Relaxed structures: P21/c LaVO4(010) on Fd-3m Ge(110)

1 cell of LaVO4(010) on 2 of Ge(110), with [101] along [1-1-2]; the film is strained by +4.6% and −4.8% in the plane and +0.5% along its normal. The learned potential PET-MAD placed the film on the substrate, for up to three pairs of terminations. DFT then relaxed up to 6 Å on each side of the interface, with the rest of the substrate held and the rest of the film rigid, and the same atoms of each slab alone.

The interface (44 Ge, 4 H, 10 La, 40 O and 10 V atoms), relaxed in r2SCAN+rVV10:
108
Lattice="4.0008 5.658 0 -4.0008 5.658 0 0 0 53.76" pbc="T T F"
H 0.011 1.942 6.563
H -1.999 5.136 6.559
H 2.002 5.136 6.559
H 0.011 7.6 6.563
Ge 0.004 2.852 7.805
Ge -1.997 4.229 7.805
Ge 2.004 4.229 7.805
Ge 0.004 8.509 7.805
Ge 0.004 1.418 9.776
Ge -1.997 5.659 9.777
Ge 2.004 5.659 9.777
Ge 0.004 7.076 9.776
Ge 0.002 2.829 11.779
Ge -1.998 4.246 11.778
Ge 2.003 4.246 11.778
Ge 0.002 8.487 11.779
Ge 0 1.414 13.779
Ge -2 5.658 13.779
Ge 2 5.658 13.779
Ge 0 7.073 13.779
Ge 0 2.829 15.78
Ge -2 4.244 15.78
Ge 2 4.244 15.78
Ge 0 8.487 15.78
Ge 0 1.414 17.78
Ge -2 5.658 17.78
Ge 2 5.658 17.78
Ge 0 7.073 17.78
Ge 0 2.829 19.781
Ge -2 4.244 19.781
Ge 2 4.244 19.781
Ge 0 8.487 19.781
Ge 0 1.414 21.781
Ge -2 5.658 21.781
Ge 2 5.658 21.781
Ge 0 7.073 21.781
Ge 0.003 2.821 23.756
Ge -1.985 4.239 23.782
Ge 1.988 4.245 23.79
Ge -0.001 8.49 23.817
Ge 0.004 1.37 25.706
Ge -1.964 5.676 25.771
Ge 1.97 5.7 25.776
Ge -0.002 7.169 25.908
Ge -1.932 4.072 27.635
Ge 1.958 4.06 27.599
Ge 0.021 2.533 27.803
Ge 0.028 8.368 28.13
O -1.552 5.231 29.195
O 1.337 4.917 29.283
V -0.122 4.898 30.16
La -2.279 7.46 30.405
O 3.534 6.264 30.465
O -0.231 3.385 30.933
O -0.557 9.049 31.165
O -0.148 6.176 31.336
La 1.693 7.766 31.6
V -0.276 10.687 31.615
O -2.608 5.007 31.999
O 2.704 5.678 32.83
O -2.469 7.749 32.861
O -1.134 2.89 33.551
O 0.548 7.315 33.909
V 0.492 2.8 34.025
La -1.386 5.714 33.969
O 0.721 4.449 34.445
O 0.679 10.119 34.767
La 2.568 5.78 35.245
V 0.462 8.473 35.202
O 0.561 1.642 35.294
O -1.144 8.45 35.694
O 1.497 7.807 36.399
O -1.297 5.557 36.472
O 1.349 4.903 37.172
O 3.643 6.065 37.578
La -2.367 7.588 37.623
V -0.257 4.892 37.665
O -0.454 3.237 38.095
O -0.448 8.893 38.425
O -0.354 6.063 38.94
La 1.636 7.583 38.897
V -0.259 10.55 38.851
O -2.655 4.921 39.346
O 2.701 5.55 40.048
O 1.5 2.157 40.121
O -1.142 2.783 40.824
O 0.558 7.302 41.225
V 0.462 2.817 41.319
La -1.434 5.782 41.273
O 0.645 4.474 41.746
O 0.678 10.101 42.036
V 0.463 8.474 42.491
O 0.569 1.634 42.575
La 2.581 5.746 42.578
O -1.135 8.503 43.007
O -1.332 5.502 43.747
O 1.481 7.843 43.725
O 1.299 4.861 44.419
O 3.765 5.951 44.755
La -2.418 7.594 44.861
V -0.276 4.967 44.985
O -0.487 3.331 45.583
O -0.394 6.31 46.036
O -0.862 9.003 46.002
La 1.446 7.925 46.159
V -0.438 10.688 46.218
O -2.879 4.78 46.781
O 2.589 6.056 47.171

The strained slab of P21/c LaVO4(010) alone (10 La, 40 O and 10 V atoms), relaxed in r2SCAN+rVV10:
60
Lattice="4.0008 5.658 0 -4.0008 5.658 0 0 0 32" pbc="T T F"
O -1.419 6.034 7.096
O 1.134 4.807 7.507
La 1.451 2.265 8.084
V -0.437 5.025 8.057
O -0.38 0.633 8.213
O -0.845 3.336 8.282
O -0.478 8.963 8.64
V -0.273 10.6 9.26
La 1.589 7.559 9.392
O -0.256 5.954 9.515
O -2.709 4.838 9.849
O 1.471 2.192 10.526
O 2.667 5.466 10.501
O -1.141 2.815 11.254
La -1.426 5.747 11.695
O 0.56 7.296 11.677
V 0.458 2.813 11.772
O 0.66 4.444 12.232
O 0.67 10.12 12.543
V 0.454 8.471 12.943
O 0.553 1.64 13.035
La 2.56 5.778 12.987
O -1.151 8.447 13.435
O 1.49 7.805 14.141
O -1.305 5.554 14.214
O 1.341 4.901 14.913
O 3.635 6.063 15.319
V -0.264 4.89 15.407
La -2.375 7.586 15.365
O -0.462 3.235 15.836
O -0.456 8.891 16.167
La 1.628 7.581 16.639
V -0.266 10.548 16.593
O -0.362 6.061 16.681
O -2.662 4.918 17.087
O 2.694 5.548 17.789
O 1.493 2.154 17.862
O -1.15 2.781 18.565
La -1.442 5.78 19.015
O 0.55 7.3 18.966
V 0.455 2.814 19.06
O 0.637 4.472 19.488
O 0.671 10.099 19.777
V 0.455 8.472 20.232
O 0.561 1.632 20.317
La 2.573 5.743 20.32
O -1.143 8.501 20.748
O -1.34 5.5 21.488
O 1.473 7.841 21.467
O 1.292 4.859 22.16
O 3.757 5.949 22.496
La -2.426 7.592 22.603
V -0.283 4.965 22.727
O -0.495 3.329 23.324
O -0.87 9.001 23.743
O -0.402 6.308 23.778
La 1.439 7.923 23.9
V 3.555 5.028 23.96
O -2.887 4.778 24.523
O 2.581 6.053 24.913
